Relaxed structures: amorphous Sc0.8Zn0.2O1.4 on 4H-SiC

The learned potential PET-MAD made the insulator by melting and quenching. DFT then relaxed each cell, the stacks only partly.

A periodic stack with two interfaces, and hydrogen caps where the channel is cut (C120H24O75Sc36Si120Zn9), relaxed in r2SCAN:
384
Lattice="9.2284 5.328 0 -9.2284 5.328 0 0 0 45.967" pbc="T T T"
Si -6.172 5.317 0
Si -3.047 5.299 0.038
Si -0.016 5.321 0.003
Si 1.522 7.985 0.025
Si -1.533 2.655 0.058
Si -9.194 5.316 0.063
Si -1.554 7.988 0.065
C 0.009 1.77 0.633
C 3.055 1.765 0.603
C -4.619 4.429 0.611
C 1.532 4.436 0.603
C 4.631 4.427 0.57
C -3.092 7.087 0.627
C -0.01 7.098 0.636
C 3.062 7.08 0.603
C 6.132 7.09 0.58
C -1.529 9.771 0.639
C -1.525 4.421 0.667
C 1.547 9.747 0.656
Si 0.007 1.778 2.516
Si 3.071 1.774 2.499
Si -4.616 4.437 2.508
Si -1.533 4.436 2.534
Si 1.536 4.438 2.497
Si 4.619 4.439 2.491
Si 7.69 4.443 2.524
Si -3.083 7.099 2.517
Si 0.001 7.101 2.523
Si 3.073 7.098 2.505
Si 6.145 7.098 2.5
Si 1.541 9.764 2.532
C -1.538 0.888 3.142
C 1.538 0.888 3.142
C -6.152 3.552 3.142
C -3.076 3.552 3.142
C 0 3.552 3.142
C 3.076 3.552 3.142
C 6.152 3.552 3.142
C -4.614 6.216 3.142
C -1.538 6.216 3.142
C 1.538 6.216 3.142
C 4.614 6.216 3.142
C 0 8.88 3.142
Si -1.538 0.888 5.036
Si 1.538 0.888 5.036
Si -6.152 3.552 5.036
Si -3.076 3.552 5.036
Si 0 3.552 5.036
Si 3.076 3.552 5.036
Si 6.152 3.552 5.036
Si -4.614 6.216 5.036
Si -1.538 6.216 5.036
Si 1.538 6.216 5.036
Si 4.614 6.216 5.036
Si 0 8.88 5.036
C -3.076 1.776 5.666
C 0 1.776 5.666
C 3.076 1.776 5.666
C -7.69 4.44 5.666
C -4.614 4.44 5.666
C -1.538 4.44 5.666
C 1.538 4.44 5.666
C 4.614 4.44 5.666
C 7.69 4.44 5.666
C -3.076 7.104 5.666
C 0 7.104 5.666
C 3.076 7.104 5.666
Si -3.076 1.776 7.554
Si 0 1.776 7.554
Si 3.076 1.776 7.554
Si -7.69 4.44 7.554
Si -4.614 4.44 7.554
Si -1.538 4.44 7.554
Si 1.538 4.44 7.554
Si 4.614 4.44 7.554
Si 7.69 4.44 7.554
Si -3.076 7.104 7.554
Si 0 7.104 7.554
Si 3.076 7.104 7.554
C 0 0 8.178
C -4.614 2.664 8.178
C -1.538 2.664 8.178
C 1.538 2.664 8.178
C 4.614 2.664 8.178
C -6.152 5.328 8.178
C -3.076 5.328 8.178
C 0 5.328 8.178
C 3.076 5.328 8.178
C 6.152 5.328 8.178
C -1.538 7.992 8.178
C 1.538 7.992 8.178
Si 0 0 10.071
Si -4.614 2.664 10.071
Si -1.538 2.664 10.071
Si 1.538 2.664 10.071
Si 4.614 2.664 10.071
Si -6.152 5.328 10.071
Si -3.076 5.328 10.071
Si 0 5.328 10.071
Si 3.076 5.328 10.071
Si 6.152 5.328 10.071
Si -1.538 7.992 10.071
Si 1.538 7.992 10.071
C -3.076 1.776 10.702
C 0 1.776 10.702
C 3.076 1.776 10.702
C -7.69 4.44 10.702
C -4.614 4.44 10.702
C -1.538 4.44 10.702
C 1.538 4.44 10.702
C 4.614 4.44 10.702
C 7.69 4.44 10.702
C -3.076 7.104 10.702
C 0 7.104 10.702
C 3.076 7.104 10.702
H -3.076 1.776 11.772
H 0 1.776 11.772
H 3.076 1.776 11.772
H -7.69 4.44 11.772
H -4.614 4.44 11.772
H -1.538 4.44 11.772
H 1.538 4.44 11.772
H 4.614 4.44 11.772
H 7.69 4.44 11.772
H -3.076 7.104 11.772
H 0 7.104 11.772
H 3.076 7.104 11.772
H -3.076 1.776 15.632
H 0 1.776 15.632
H 3.076 1.776 15.632
H -7.69 4.44 15.632
H -4.614 4.44 15.632
H -1.538 4.44 15.632
H 1.538 4.44 15.632
H 4.614 4.44 15.632
H 7.69 4.44 15.632
H -3.076 7.104 15.632
H 0 7.104 15.632
H 3.076 7.104 15.632
C -3.076 1.776 16.702
C 0 1.776 16.702
C 3.076 1.776 16.702
C -7.69 4.44 16.702
C -4.614 4.44 16.702
C -1.538 4.44 16.702
C 1.538 4.44 16.702
C 4.614 4.44 16.702
C 7.69 4.44 16.702
C -3.076 7.104 16.702
C 0 7.104 16.702
C 3.076 7.104 16.702
Si 0 0 17.333
Si -4.614 2.664 17.333
Si -1.538 2.664 17.333
Si 1.538 2.664 17.333
Si 4.614 2.664 17.333
Si -6.152 5.328 17.333
Si -3.076 5.328 17.333
Si 0 5.328 17.333
Si 3.076 5.328 17.333
Si 6.152 5.328 17.333
Si -1.538 7.992 17.333
Si 1.538 7.992 17.333
C 0 0 19.227
C -4.614 2.664 19.227
C -1.538 2.664 19.227
C 1.538 2.664 19.227
C 4.614 2.664 19.227
C -6.152 5.328 19.227
C -3.076 5.328 19.227
C 0 5.328 19.227
C 3.076 5.328 19.227
C 6.152 5.328 19.227
C -1.538 7.992 19.227
C 1.538 7.992 19.227
Si -3.076 1.776 19.85
Si 0 1.776 19.85
Si 3.076 1.776 19.85
Si -7.69 4.44 19.85
Si -4.614 4.44 19.85
Si -1.538 4.44 19.85
Si 1.538 4.44 19.85
Si 4.614 4.44 19.85
Si 7.69 4.44 19.85
Si -3.076 7.104 19.85
Si 0 7.104 19.85
Si 3.076 7.104 19.85
C -3.076 1.776 21.738
C 0 1.776 21.738
C 3.076 1.776 21.738
C -7.69 4.44 21.738
C -4.614 4.44 21.738
C -1.538 4.44 21.738
C 1.538 4.44 21.738
C 4.614 4.44 21.738
C 7.69 4.44 21.738
C -3.076 7.104 21.738
C 0 7.104 21.738
C 3.076 7.104 21.738
Si -1.538 0.888 22.369
Si 1.538 0.888 22.369
Si -6.152 3.552 22.369
Si -3.076 3.552 22.369
Si 0 3.552 22.369
Si 3.076 3.552 22.369
Si 6.152 3.552 22.369
Si -4.614 6.216 22.369
Si -1.538 6.216 22.369
Si 1.538 6.216 22.369
Si 4.614 6.216 22.369
Si 0 8.88 22.369
C -1.538 0.888 24.262
C 1.538 0.888 24.262
C -6.152 3.552 24.262
C -3.076 3.552 24.262
C 0 3.552 24.262
C 3.076 3.552 24.262
C 6.152 3.552 24.262
C -4.614 6.216 24.262
C -1.538 6.216 24.262
C 1.538 6.216 24.262
C 4.614 6.216 24.262
C 0 8.88 24.262
Si 0.003 1.768 24.916
Si 3.075 1.783 24.891
Si -7.693 4.448 24.898
Si -4.614 4.444 24.894
Si -1.545 4.434 24.893
Si 1.537 4.436 24.866
Si 4.614 4.443 24.893
Si -3.073 7.106 24.915
Si -0.003 7.108 24.879
Si 3.084 7.105 24.87
Si 6.152 7.102 24.889
Si -1.534 9.768 24.927
C 1.529 4.444 26.732
C 0.005 7.117 26.75
C 3.098 7.115 26.738
C -3.075 1.778 26.768
C 0.01 1.764 26.832
C 3.075 1.811 26.774
C -1.551 4.43 26.786
C -7.685 4.459 26.787
C -4.617 4.46 26.788
C 4.606 4.459 26.781
C -3.065 7.117 26.832
C 7.698 4.447 26.861
Si 0.001 5.332 27.312
Si 1.567 7.994 27.326
Si -1.544 2.644 27.419
Si -4.606 2.676 27.38
Si 1.538 2.695 27.404
Si 4.614 2.691 27.419
Si -3.077 5.331 27.431
Si 6.138 5.34 27.419
Si -6.155 5.373 27.391
Si 3.04 5.355 27.351
Si -1.507 7.995 27.474
Si 0.025 10.636 27.526
O -0.011 5.313 28.946
O 1.658 7.974 28.938
O -4.52 2.743 29.025
O 2.894 5.365 28.98
O -6.087 5.523 29.025
O -1.577 2.487 29.06
O 1.527 2.766 29.076
O 4.542 2.786 29.059
O -3.049 5.317 29.098
O 6.016 5.402 29.072
O -1.371 7.893 29.124
O -9.107 5.263 29.192
Zn 4.434 4.615 29.902
Sc -1.425 6.172 30.1
Sc -4.784 4.469 30.188
Sc 0.028 1.833 30.295
Sc 3.106 1.997 30.339
Sc 6.066 7.084 30.27
Sc 1.42 4.96 30.389
Sc 0.887 8.71 30.425
O -0.057 3.845 31.185
O 0.417 6.772 31.177
O 3.132 3.931 31.336
O 1.552 1.237 31.426
O -5.014 6.077 31.45
O 2.775 9.014 31.371
O 4.72 6.198 31.527
O -3.622 3.404 31.551
O -1.531 1.593 31.67
O -2.093 5.758 32.051
Sc -1.658 3.625 32.292
Sc -6.863 5.231 32.685
Sc 4.397 4.748 32.835
Sc 4.086 7.861 32.766
Zn -0.504 6.384 32.949
Zn 7.952 5.671 33.14
Sc -3.857 6.506 33.058
O 0.35 10.052 33.197
O 5.281 3.077 33.377
O 3.663 6.154 34.037
O 2.59 8.655 34
O -0.925 4.036 34.1
O 6.337 5.374 34.064
O -5.415 5.717 34.067
O -3.795 3.139 34.448
O 0.431 7.056 34.352
O -2.603 6.594 34.745
Sc 0.633 9.033 34.943
Sc -2.923 8.659 35.186
Sc -2.516 4.689 35.27
Sc 2.067 6.515 35.333
Sc -5.537 4.235 35.427
Sc 5.326 6.482 35.459
Sc 0.181 3.438 35.688
O 0.15 1.55 35.899
O 1.837 4.592 35.99
O -1.122 9.306 35.984
O 4.963 4.552 36.201
O -7.304 4.484 36.361
O 3.634 7.479 36.461
O -1.365 4.041 36.775
O -4.001 4.736 36.769
O 0.899 7.413 36.907
Zn 3.23 4.419 37.159
O 6.6 6.434 37.216
Sc -0.616 0.507 37.308
O -2.984 7.828 37.308
Zn -2.887 3.182 37.608
Sc -0.941 7.708 37.632
Sc 2.387 8.4 37.814
Zn -3.905 6.22 37.922
Sc 5.958 4.472 38.087
O -1.109 9.434 38.631
O 4.067 4.36 38.794
O -0.47 1.548 39.126
O -6.253 4.527 39.144
O -0.75 6.602 39.342
O -3.508 3.055 39.368
O 2.65 7.097 39.485
O -4.042 6.439 39.776
Sc -2.189 1.833 40.122
O 6.255 5.323 40.123
Sc -5.296 3.204 40.327
Zn -5.862 6.058 40.356
Sc 1.015 6.358 40.49
Sc 4.161 5.249 40.61
Zn -1.31 9.461 40.563
Sc -2.269 6.224 40.697
Zn 0.55 1.558 40.751
O 2.267 1.931 41.403
O 2.314 5.194 41.66
O 4.414 7.021 41.661
O -1.17 2.397 41.809
O -0.551 5.593 41.791
O -1.906 7.966 41.777
O -0.131 10.49 41.8
O 4.574 3.829 41.936
O -5.991 4.395 41.886
O -3.076 4.659 41.881
O 1.211 7.768 41.93
Sc 2.782 3.422 42.832
Sc 1.498 9.773 42.948
Sc -1.441 4.194 42.983
Sc 2.982 6.833 43.031
Sc -0.307 7.099 43.154
Sc -3.214 8.772 43.192
Sc -1.231 0.949 43.267
Sc -4.543 4.479 43.296
O 6.393 5.263 44.223
O 4.554 2.634 44.294
O 1.544 2.737 44.271
O -6.218 5.212 44.323
O 3.076 5.271 44.283
O -0.156 5.395 44.332
O 1.461 7.996 44.318
O 4.429 8.012 44.279
O -1.505 2.621 44.381
O -2.961 5.175 44.375
O -9.096 5.318 44.38
O -1.615 8.02 44.393
Si 1.529 2.67 45.89
Si 3.07 5.297 45.93
Si 6.185 5.314 45.914
Si -4.641 7.957 45.944
Si 4.579 7.979 45.935

A periodic stack with two interfaces, and hydrogen caps where the channel is cut (C120H24O75Sc36Si120Zn9), relaxed in r2SCAN:
384
Lattice="9.2284 5.328 0 -9.2284 5.328 0 0 0 46.0088" pbc="T T T"
Si 1.504 2.663 0.013
Si -0.008 5.293 0.027
Si 6.124 5.332 0.05
Si -4.612 7.986 0.03
Si -1.543 8.007 0.026
Si 1.508 8.026 0.004
C -0.022 1.782 0.642
C 3.066 1.779 0.599
C -4.601 4.441 0.562
C -1.548 4.411 0.608
C 1.535 4.436 0.643
C 4.585 4.439 0.621
C -7.681 4.471 0.588
C 7.688 4.454 0.622
C -0.01 7.1 0.611
C 3.051 7.116 0.597
C 6.132 7.108 0.618
C -3.069 7.111 0.651
Si -3.078 1.78 2.507
Si -0.007 1.777 2.515
Si -7.684 4.449 2.495
Si -4.611 4.438 2.483
Si -1.542 4.428 2.504
Si 1.54 4.438 2.519
Si 4.605 4.439 2.515
Si 7.692 4.442 2.515
Si -6.155 7.101 2.499
Si -3.073 7.103 2.524
Si -0.001 7.102 2.511
Si 3.072 7.106 2.5
C -1.538 0.888 3.142
C 1.538 0.888 3.142
C -6.152 3.552 3.142
C -3.076 3.552 3.142
C 0 3.552 3.142
C 3.076 3.552 3.142
C 6.152 3.552 3.142
C -4.614 6.216 3.142
C -1.538 6.216 3.142
C 1.538 6.216 3.142
C 4.614 6.216 3.142
C 0 8.88 3.142
Si -1.538 0.888 5.036
Si 1.538 0.888 5.036
Si -6.152 3.552 5.036
Si -3.076 3.552 5.036
Si 0 3.552 5.036
Si 3.076 3.552 5.036
Si 6.152 3.552 5.036
Si -4.614 6.216 5.036
Si -1.538 6.216 5.036
Si 1.538 6.216 5.036
Si 4.614 6.216 5.036
Si 0 8.88 5.036
C -3.076 1.776 5.666
C 0 1.776 5.666
C 3.076 1.776 5.666
C -7.69 4.44 5.666
C -4.614 4.44 5.666
C -1.538 4.44 5.666
C 1.538 4.44 5.666
C 4.614 4.44 5.666
C 7.69 4.44 5.666
C -3.076 7.104 5.666
C 0 7.104 5.666
C 3.076 7.104 5.666
Si -3.076 1.776 7.554
Si 0 1.776 7.554
Si 3.076 1.776 7.554
Si -7.69 4.44 7.554
Si -4.614 4.44 7.554
Si -1.538 4.44 7.554
Si 1.538 4.44 7.554
Si 4.614 4.44 7.554
Si 7.69 4.44 7.554
Si -3.076 7.104 7.554
Si 0 7.104 7.554
Si 3.076 7.104 7.554
C 0 0 8.178
C -4.614 2.664 8.178
C -1.538 2.664 8.178
C 1.538 2.664 8.178
C 4.614 2.664 8.178
C -6.152 5.328 8.178
C -3.076 5.328 8.178
C 0 5.328 8.178
C 3.076 5.328 8.178
C 6.152 5.328 8.178
C -1.538 7.992 8.178
C 1.538 7.992 8.178
Si 0 0 10.071
Si -4.614 2.664 10.071
Si -1.538 2.664 10.071
Si 1.538 2.664 10.071
Si 4.614 2.664 10.071
Si -6.152 5.328 10.071
Si -3.076 5.328 10.071
Si 0 5.328 10.071
Si 3.076 5.328 10.071
Si 6.152 5.328 10.071
Si -1.538 7.992 10.071
Si 1.538 7.992 10.071
C -3.076 1.776 10.702
C 0 1.776 10.702
C 3.076 1.776 10.702
C -7.69 4.44 10.702
C -4.614 4.44 10.702
C -1.538 4.44 10.702
C 1.538 4.44 10.702
C 4.614 4.44 10.702
C 7.69 4.44 10.702
C -3.076 7.104 10.702
C 0 7.104 10.702
C 3.076 7.104 10.702
H -3.076 1.776 11.772
H 0 1.776 11.772
H 3.076 1.776 11.772
H -7.69 4.44 11.772
H -4.614 4.44 11.772
H -1.538 4.44 11.772
H 1.538 4.44 11.772
H 4.614 4.44 11.772
H 7.69 4.44 11.772
H -3.076 7.104 11.772
H 0 7.104 11.772
H 3.076 7.104 11.772
H -3.076 1.776 15.632
H 0 1.776 15.632
H 3.076 1.776 15.632
H -7.69 4.44 15.632
H -4.614 4.44 15.632
H -1.538 4.44 15.632
H 1.538 4.44 15.632
H 4.614 4.44 15.632
H 7.69 4.44 15.632
H -3.076 7.104 15.632
H 0 7.104 15.632
H 3.076 7.104 15.632
C -3.076 1.776 16.702
C 0 1.776 16.702
C 3.076 1.776 16.702
C -7.69 4.44 16.702
C -4.614 4.44 16.702
C -1.538 4.44 16.702
C 1.538 4.44 16.702
C 4.614 4.44 16.702
C 7.69 4.44 16.702
C -3.076 7.104 16.702
C 0 7.104 16.702
C 3.076 7.104 16.702
Si 0 0 17.333
Si -4.614 2.664 17.333
Si -1.538 2.664 17.333
Si 1.538 2.664 17.333
Si 4.614 2.664 17.333
Si -6.152 5.328 17.333
Si -3.076 5.328 17.333
Si 0 5.328 17.333
Si 3.076 5.328 17.333
Si 6.152 5.328 17.333
Si -1.538 7.992 17.333
Si 1.538 7.992 17.333
C 0 0 19.227
C -4.614 2.664 19.227
C -1.538 2.664 19.227
C 1.538 2.664 19.227
C 4.614 2.664 19.227
C -6.152 5.328 19.227
C -3.076 5.328 19.227
C 0 5.328 19.227
C 3.076 5.328 19.227
C 6.152 5.328 19.227
C -1.538 7.992 19.227
C 1.538 7.992 19.227
Si -3.076 1.776 19.85
Si 0 1.776 19.85
Si 3.076 1.776 19.85
Si -7.69 4.44 19.85
Si -4.614 4.44 19.85
Si -1.538 4.44 19.85
Si 1.538 4.44 19.85
Si 4.614 4.44 19.85
Si 7.69 4.44 19.85
Si -3.076 7.104 19.85
Si 0 7.104 19.85
Si 3.076 7.104 19.85
C -3.076 1.776 21.738
C 0 1.776 21.738
C 3.076 1.776 21.738
C -7.69 4.44 21.738
C -4.614 4.44 21.738
C -1.538 4.44 21.738
C 1.538 4.44 21.738
C 4.614 4.44 21.738
C 7.69 4.44 21.738
C -3.076 7.104 21.738
C 0 7.104 21.738
C 3.076 7.104 21.738
Si -1.538 0.888 22.369
Si 1.538 0.888 22.369
Si -6.152 3.552 22.369
Si -3.076 3.552 22.369
Si 0 3.552 22.369
Si 3.076 3.552 22.369
Si 6.152 3.552 22.369
Si -4.614 6.216 22.369
Si -1.538 6.216 22.369
Si 1.538 6.216 22.369
Si 4.614 6.216 22.369
Si 0 8.88 22.369
C -1.538 0.888 24.262
C 1.538 0.888 24.262
C -6.152 3.552 24.262
C -3.076 3.552 24.262
C 0 3.552 24.262
C 3.076 3.552 24.262
C 6.152 3.552 24.262
C -4.614 6.216 24.262
C -1.538 6.216 24.262
C 1.538 6.216 24.262
C 4.614 6.216 24.262
C 0 8.88 24.262
Si -3.075 1.779 24.879
Si 0.004 1.772 24.891
Si -4.613 4.442 24.902
Si -1.535 4.444 24.901
Si 1.537 4.44 24.895
Si 4.612 4.437 24.895
Si -6.149 7.098 24.896
Si -3.078 7.098 24.892
Si 0.002 7.102 24.902
Si 3.075 7.106 24.899
Si -1.533 9.762 24.888
Si 1.546 9.761 24.897
C -3.065 1.782 26.756
C 0.02 1.762 26.778
C -4.604 4.441 26.801
C -1.521 4.447 26.81
C 1.545 4.437 26.792
C 4.614 4.434 26.809
C -6.141 7.089 26.791
C -3.078 7.088 26.779
C 0.005 7.098 26.803
C 3.081 7.106 26.797
C -1.52 9.75 26.776
C 1.569 9.744 26.792
Si 6.18 5.336 27.342
Si -4.596 2.662 27.413
Si -1.519 2.656 27.373
Si 1.556 2.655 27.411
Si -6.143 5.318 27.441
Si -3.07 5.321 27.431
Si 0.028 5.331 27.436
Si 3.065 5.342 27.406
Si -4.604 7.966 27.406
Si -1.549 7.969 27.419
Si 1.536 7.976 27.448
Si 0.04 10.626 27.381
O -4.609 2.71 29.044
O -1.494 2.651 29.012
O 1.66 2.674 29.038
O 6.209 5.373 28.982
O -1.641 7.843 29.044
O 0.107 10.571 29.013
O -6.146 5.337 29.111
O -3.067 5.302 29.102
O 0.076 5.333 29.115
O 3.052 5.382 29.078
O 1.497 7.936 29.111
O -4.577 7.958 29.077
Zn -1.384 0.829 29.766
Sc 4.736 4.534 30.07
Zn 3.218 7.134 30.194
Zn -0.172 7.227 30.234
Zn 1.502 4.22 30.288
Sc -1.42 4.295 30.277
Sc 2.941 1.774 30.422
Sc -4.607 4.322 30.408
Sc -2.998 7.134 30.482
Sc 1.401 9.729 30.519
O 3.187 3.617 31.247
O 3.061 8.79 31.232
O 6.037 3.6 31.435
O -1.559 6.062 31.403
O -4.654 6.182 31.365
O -0.067 8.789 31.409
O 1.49 0.907 31.49
O -2.956 3.648 31.489
O 0.022 3.663 31.516
O 4.474 6.017 31.479
O 7.66 6.229 31.656
Zn 5.935 7.147 31.74
Sc -0.033 1.871 32.535
Sc -1.448 9.58 32.643
Sc 4.469 4.221 32.862
Sc -1.739 4.716 33.334
Zn -4.792 6.027 33.374
O 6.126 4.934 33.935
O -0.347 0.325 33.987
O -1.175 2.866 33.988
O -4.52 7.864 33.969
O -1.187 8.158 34.044
O -3.552 4.727 34.175
O 3.119 4.667 34.233
O -6.244 5.306 34.563
O -0.433 5.393 34.747
Sc 7.101 6.358 35.157
Sc 0.214 7.425 35.236
O 2.398 7.618 35.191
Sc -5.095 3.806 35.274
Sc -8.045 5.545 35.276
Sc -2.799 8.435 35.285
Sc 3.32 3.058 35.482
Sc 3.603 6.126 35.466
O 1.446 2.274 35.556
O 5.278 7.302 35.629
Sc -0.072 3.603 35.756
O 0.513 9.351 36.349
O 6.866 4.709 36.532
O -1.417 2.366 36.621
O -1.361 7.416 36.621
O -4.312 7.872 36.551
O 3.498 4.74 36.878
O -4.731 4.11 37.206
O 0.432 4.859 37.421
Sc -3.093 2.8 37.586
Sc -0.936 9.206 37.759
Sc -1.2 5.863 37.913
Sc 5.039 3.714 38.16
Zn 2.163 5.073 38.331
O -2.461 4.468 38.662
Sc -4.597 5.295 38.864
O -3.767 7.083 39.043
O 5.876 6.793 39.075
O -0.124 10.483 39.142
O 6.715 4.035 39.321
O -0.732 7.166 39.307
O 3.444 3.989 39.411
O 2.336 6.767 39.366
O -6.274 6.166 39.881
Sc 4.165 7.29 40.059
O -4.565 3.867 40.258
Sc 7.399 5.799 40.276
Sc -7.842 5.092 40.377
Sc -2.484 7.584 40.451
Sc 0.823 7.141 40.613
Zn -2.578 3.951 40.725
Sc 3.203 2.642 40.767
O 1.684 8.726 41.537
O -1.851 2.323 41.551
O -2.373 5.681 41.633
O 0.141 0.294 41.791
O -4.204 7.782 41.847
O 1.552 2.921 41.858
O 6.529 5.134 41.937
O 4.288 6.791 41.932
O -1.033 8.032 41.938
O 1.042 6.054 42.227
Sc 0.05 1.917 42.989
Sc 6.063 6.889 43.036
Sc 0.238 9.245 43.024
Sc -1.11 6.242 43.096
Sc 6.14 3.688 43.196
Sc 2.823 7.098 43.212
Zn 1.57 4.361 43.265
Sc -4.447 6.19 43.261
O -1.596 2.454 44.298
O -5.944 5.432 44.278
O 2.938 5.389 44.334
O -2.924 5.521 44.343
O 4.548 7.833 44.312
O 0.004 0.107 44.357
O 1.359 2.696 44.403
O -0.032 5.202 44.41
O 6.05 5.302 44.42
O -4.47 7.923 44.393
O -1.523 8.06 44.356
O 1.442 8.13 44.353
Si -1.555 2.627 45.947
Si -6.126 5.349 45.917
Si -0.003 0.036 46.003
Si -3.042 5.346 46.001
Si 3.042 5.329 45.994
Si 4.6 7.979 45.958
